Relaxed crystal structures

RbAgZrTeSe2 (Cmcm), relaxed in r2SCAN+rVV10:
{"group": "Cmcm", "cell": {"a": 4.019, "b": 15.728, "c": 10.877}, "sites": [["Rb", "4c", 0, 0.7676, 0.25], ["Zr", "4a", 0, 0, 0], ["Ag", "4c", 0, 0.4614, 0.25], ["Te", "4c", 0, 0.0798, 0.25], ["Se", "8f", 0, 0.3843, 0.0414]]}

RbCuZrTeSe2 (Cmcm), relaxed in r2SCAN+rVV10:
{"group": "Cmcm", "cell": {"a": 3.953, "b": 15.818, "c": 10.577}, "sites": [["Rb", "4c", 0, 0.7666, 0.25], ["Zr", "4a", 0, 0, 0], ["Cu", "4c", 0, 0.4728, 0.25], ["Te", "4c", 0, 0.0784, 0.25], ["Se", "8f", 0, 0.3889, 0.0602]]}

Rb2AgVTe4 (Fddd), relaxed in r2SCAN+rVV10:
{"group": "Fddd", "origin": 2, "cell": {"a": 6.231, "b": 14.301, "c": 25.868}, "sites": [["Rb", "16g", 0.125, 0.125, 0.4436], ["V", "8a", 0.125, 0.125, 0.125], ["Ag", "8b", 0.125, 0.125, 0.625], ["Te", "32h", 0.9036, 0.2282, 0.1836]]}

AgCd3InTeSe4 (Cm), relaxed in r2SCAN+rVV10:
{"group": "Cm", "cell": {"a": 14.426, "b": 4.363, "c": 10.666, "beta": 119.08}, "sites": [["Ag", "2a", 0, 0, 0], ["Cd", "2a", 0.1974, 0, 0.8226], ["Cd", "2a", 0.4214, 0, 0.5997], ["In", "2a", 0.5966, 0, 0.372], ["Cd", "2a", 0.7983, 0, 0.1897], ["Se", "2a", -0.0031, 0, 0.7485], ["Te", "2a", 0.2048, 0, 0.5507], ["Se", "2a", 0.4045, 0, 0.3394], ["Se", "2a", 0.601, 0, 0.1372], ["Se", "2a", 0.8021, 0, 0.9478]]}

La3AgSb2Te2 (Cc), relaxed in r2SCAN+rVV10:
{"group": "Cc", "cell": {"a": 9.914, "b": 13.946, "c": 8.532, "beta": 125.42}, "sites": [["La", "4a", 0.9375, 0.1889, 0.375], ["La", "4a", 0.283, 0.0571, 0.1108], ["La", "4a", 0.7493, 0.8668, 0.2683], ["Ag", "4a", 0.1751, 0.4402, 0.877], ["Sb", "4a", -0.0089, 0.0023, 0.1594], ["Sb", "4a", 0.0555, 0.5804, -0.0045], ["Te", "4a", 0.59, 0.2547, 0.3442], ["Te", "4a", 0.321, 0.1687, 0.5023]]}

Ag2Mg7SnTe10 (P2), relaxed in r2SCAN+rVV10:
{"group": "P2", "cell": {"a": 10.155, "b": 6.44, "c": 10.212, "beta": 89.57}, "sites": [["Sn", "1a", 0, 0.0148, 0], ["Ag", "2e", 0.4083, -0.0178, 0.2064], ["Mg", "2e", 0.7922, 0.0124, 0.4055], ["Mg", "2e", 0.3117, 0.497, 0.9001], ["Mg", "2e", 0.1033, 0.5028, 0.3039], ["Mg", "1d", 0.5, 0.5, 0.5], ["Te", "2e", 0.2065, 0.244, 0.1034], ["Te", "2e", 0.5987, 0.2526, 0.3], ["Te", "1b", 0, 0.2506, 0.5], ["Te", "1c", 0.5, 0.7457, 0], ["Te", "2e", 0.898, 0.7551, 0.198], ["Te", "2e", 0.2971, 0.7448, 0.4053]]}

Ag2Mg7GeTe10 (P2), relaxed in r2SCAN+rVV10:
{"group": "P2", "cell": {"a": 10.087, "b": 6.404, "c": 10.14, "beta": 89.49}, "sites": [["Ge", "1a", 0, 0.0126, 0], ["Ag", "2e", 0.4047, -0.0178, 0.204], ["Mg", "2e", 0.7939, 0.0135, 0.4035], ["Mg", "2e", 0.3067, 0.4948, 0.9014], ["Mg", "2e", 0.1019, 0.503, 0.2986], ["Mg", "1d", 0.5, 0.5001, 0.5], ["Te", "2e", 0.1962, 0.2291, 0.0982], ["Te", "2e", 0.5972, 0.2516, 0.2984], ["Te", "1b", 0, 0.2558, 0.5], ["Te", "1c", 0.5, 0.7388, 0], ["Te", "2e", 0.9025, 0.7677, 0.1884], ["Te", "2e", 0.2952, 0.7438, 0.4059]]}

TlAgMg3Te5 (P1), relaxed in r2SCAN+rVV10:
{"group": "P1", "cell": {"a": 7.944, "b": 7.897, "c": 6.469, "alpha": 114, "beta": 114.01, "gamma": 80.27}, "sites": [["Ag", "1a", 0, 0, 0], ["Tl", "1a", 0.6004, 0.803, 0.2167], ["Mg", "1a", 0.396, 0.1971, 0.8107], ["Mg", "1a", 0.1967, 0.5922, 0.3913], ["Mg", "1a", 0.8027, 0.3952, 0.6081], ["Te", "1a", 0.2895, 0.9027, 0.3588], ["Te", "1a", 0.9091, 0.693, 0.562], ["Te", "1a", 0.704, 0.1033, 0.1539], ["Te", "1a", 0.4965, 0.4922, 0.746], ["Te", "1a", 0.0987, 0.2985, 0.9505]]}

Ag4Mg14InSbTe20 (I-4), relaxed in r2SCAN+rVV10:
{"group": "I-4", "cell": {"a": 14.395, "c": 12.86}, "sites": [["In", "2a", 0, 0, 0], ["Mg", "2b", 0, 0, 0.5], ["Sb", "2c", 0, 0.5, 0.25], ["Mg", "2d", 0, 0.5, 0.75], ["Ag", "8g", 0.3039, 0.1027, -0.0017], ["Mg", "8g", 0.2932, 0.0935, 0.4943], ["Mg", "8g", 0.2026, 0.9016, 0.2493], ["Mg", "8g", 0.1978, 0.8945, 0.7419], ["Te", "8g", 0.1524, 0.0531, 0.1217], ["Te", "8g", 0.1484, 0.0498, 0.6278], ["Te", "8g", 0.1498, 0.5514, 0.3766], ["Te", "8g", 0.1495, 0.5499, 0.873], ["Te", "8g", 0.2452, 0.2508, 0.8775]]}

Ag4Mg13In2GeTe20 (I-4), relaxed in r2SCAN+rVV10:
{"group": "I-4", "cell": {"a": 14.317, "c": 12.93}, "sites": [["Mg", "2a", 0, 0, 0], ["Ge", "2b", 0, 0, 0.5], ["In", "2c", 0, 0.5, 0.25], ["In", "2d", 0, 0.5, 0.75], ["Ag", "8g", 0.2979, 0.0902, 0.0007], ["Mg", "8g", 0.3023, 0.1068, 0.4881], ["Mg", "8g", 0.2038, 0.9065, 0.2472], ["Mg", "8g", 0.1978, 0.891, 0.7467], ["Te", "8g", 0.1467, 0.0509, 0.1264], ["Te", "8g", 0.1444, 0.0489, 0.6148], ["Te", "8g", 0.1513, 0.557, 0.3714], ["Te", "8g", 0.1487, 0.5511, 0.8786], ["Te", "8g", 0.2474, 0.2405, 0.8743]]}

Ag8PbMg25In6Te40 (P-4), relaxed in r2SCAN+rVV10:
{"group": "P-4", "cell": {"a": 14.401, "c": 12.921}, "sites": [["In", "1a", 0, 0, 0], ["Pb", "1b", 0, 0, 0.5], ["Mg", "1c", 0.5, 0.5, 0], ["In", "1d", 0.5, 0.5, 0.5], ["In", "2g", 0, 0.5, 0.2487], ["In", "2g", 0, 0.5, 0.7525], ["Ag", "4h", 0.3006, 0.1026, -0.0002], ["Ag", "4h", 0.7994, 0.5966, 0.4969], ["Mg", "4h", 0.306, 0.1036, 0.4901], ["Mg", "4h", 0.7997, 0.6005, -0.0018], ["Mg", "4h", 0.2068, 0.901, 0.2429], ["Mg", "4h", 0.6983, 0.3987, 0.7474], ["Mg", "4h", 0.2036, 0.8954, 0.7514], ["Mg", "4h", 0.6987, 0.3995, 0.2459], ["Te", "4h", 0.15, 0.0519, 0.125], ["Te", "4h", 0.6505, 0.551, 0.6247], ["Te", "4h", 0.1583, 0.0547, 0.6281], ["Te", "4h", 0.6502, 0.5509, 0.1233], ["Te", "4h", 0.1504, 0.5534, 0.3727], ["Te", "4h", 0.6502, 0.0494, 0.8772], ["Te", "4h", 0.152, 0.5507, 0.8745], ["Te", "4h", 0.6489, 0.0519, 0.3758], ["Te", "4h", 0.25, 0.2509, 0.8753], ["Te", "4h", 0.7507, 0.748, 0.3748]]}

Ag4PbMg13In2Te20 (I-4), relaxed in r2SCAN+rVV10:
{"group": "I-4", "cell": {"a": 14.421, "c": 12.889}, "sites": [["Pb", "2a", 0, 0, 0], ["Mg", "2b", 0, 0, 0.5], ["In", "2c", 0, 0.5, 0.25], ["In", "2d", 0, 0.5, 0.75], ["Ag", "8g", 0.302, 0.1026, -0.0045], ["Mg", "8g", 0.2997, 0.0998, 0.4997], ["Mg", "8g", 0.2009, 0.8961, 0.2485], ["Mg", "8g", 0.2037, 0.9013, 0.745], ["Te", "8g", 0.1562, 0.0538, 0.1274], ["Te", "8g", 0.1493, 0.0513, 0.6245], ["Te", "8g", 0.1501, 0.5508, 0.3756], ["Te", "8g", 0.1508, 0.5507, 0.8751], ["Te", "8g", 0.2496, 0.2532, 0.8752]]}

Ag4PbMg13In2Te20 (I-4), relaxed in r2SCANh:
{"group": "I-4", "cell": {"a": 14.464, "c": 12.929}, "sites": [["Pb", "2a", 0, 0, 0], ["Mg", "2b", 0, 0, 0.5], ["In", "2c", 0, 0.5, 0.25], ["In", "2d", 0, 0.5, 0.75], ["Ag", "8g", 0.3018, 0.1027, -0.0048], ["Mg", "8g", 0.2997, 0.0998, 0.4995], ["Mg", "8g", 0.2011, 0.8954, 0.2489], ["Mg", "8g", 0.2036, 0.9014, 0.7452], ["Te", "8g", 0.155, 0.0528, 0.1271], ["Te", "8g", 0.1493, 0.0512, 0.6243], ["Te", "8g", 0.1496, 0.5512, 0.3749], ["Te", "8g", 0.1505, 0.5504, 0.8747], ["Te", "8g", 0.2498, 0.2537, 0.8748]]}

Ag4PbMg13In2Te20 (P1), relaxed in r2SCAN+rVV10:
{"group": "P1", "cell": {"a": 12.072, "b": 12.049, "c": 11.971, "alpha": 106.62, "beta": 72.82, "gamma": 64.81}, "sites": [["Pb", "1a", 0.0091, 0.0126, 0.015], ["Mg", "1a", 0.4995, 0.498, -0.0024], ["In", "1a", 0.7518, 0.7469, 0.4773], ["In", "1a", 0.2504, 0.2457, 0.4989], ["Ag", "1a", 0.8997, 0.794, 0.8961], ["Ag", "1a", 0.3087, 0.1029, 0.8068], ["Ag", "1a", 0.0785, 0.7083, 0.6184], ["Ag", "1a", 0.7185, 0.8823, 0.1746], ["Mg", "1a", 0.3962, 0.8019, 0.4008], ["Mg", "1a", 0.8023, 0.5791, 0.7799], ["Mg", "1a", 0.6037, 0.2051, 0.5891], ["Mg", "1a", 0.1894, 0.4095, 0.2094], ["Mg", "1a", 0.3474, 0.9562, 0.1038], ["Mg", "1a", 0.9556, 0.1441, 0.6911], ["Mg", "1a", 0.1534, 0.5437, 0.9017], ["Mg", "1a", 0.5395, 0.3666, 0.3216], ["Mg", "1a", 0.8437, 0.4544, 0.1159], ["Mg", "1a", 0.4751, 0.6353, 0.6838], ["Mg", "1a", 0.6417, 0.0583, 0.8938], ["Mg", "1a", 0.055, 0.8556, 0.304], ["Te", "1a", 1.0594, 0.0637, 0.2389], ["Te", "1a", 0.0315, 0.1844, 0.8953], ["Te", "1a", 0.185, 0.7218, 0.7984], ["Te", "1a", 0.7214, 0.0833, 0.0989], ["Te", "1a", 0.5721, 0.5248, 0.1995], ["Te", "1a", 0.52, 0.6778, 0.9029], ["Te", "1a", 0.6777, 0.2255, 0.7916], ["Te", "1a", 0.2227, 0.5789, 0.1036], ["Te", "1a", 0.8058, 0.7772, 0.6996], ["Te", "1a", 0.7808, 0.9263, 0.3864], ["Te", "1a", 0.923, 0.4639, 0.3094], ["Te", "1a", 0.4731, 0.8294, 0.6], ["Te", "1a", 0.3314, 0.272, 0.6968], ["Te", "1a", 0.2682, 0.4322, 0.4094], ["Te", "1a", 0.4374, 0.9678, 0.2939], ["Te", "1a", 0.9816, 0.3058, 0.572], ["Te", "1a", 0.6496, 0.3667, 0.4883], ["Te", "1a", 0.3714, 0.1348, 1.0128], ["Te", "1a", 0.1269, 0.868, 0.5034], ["Te", "1a", 0.8851, 0.5999, -0.0217]]}
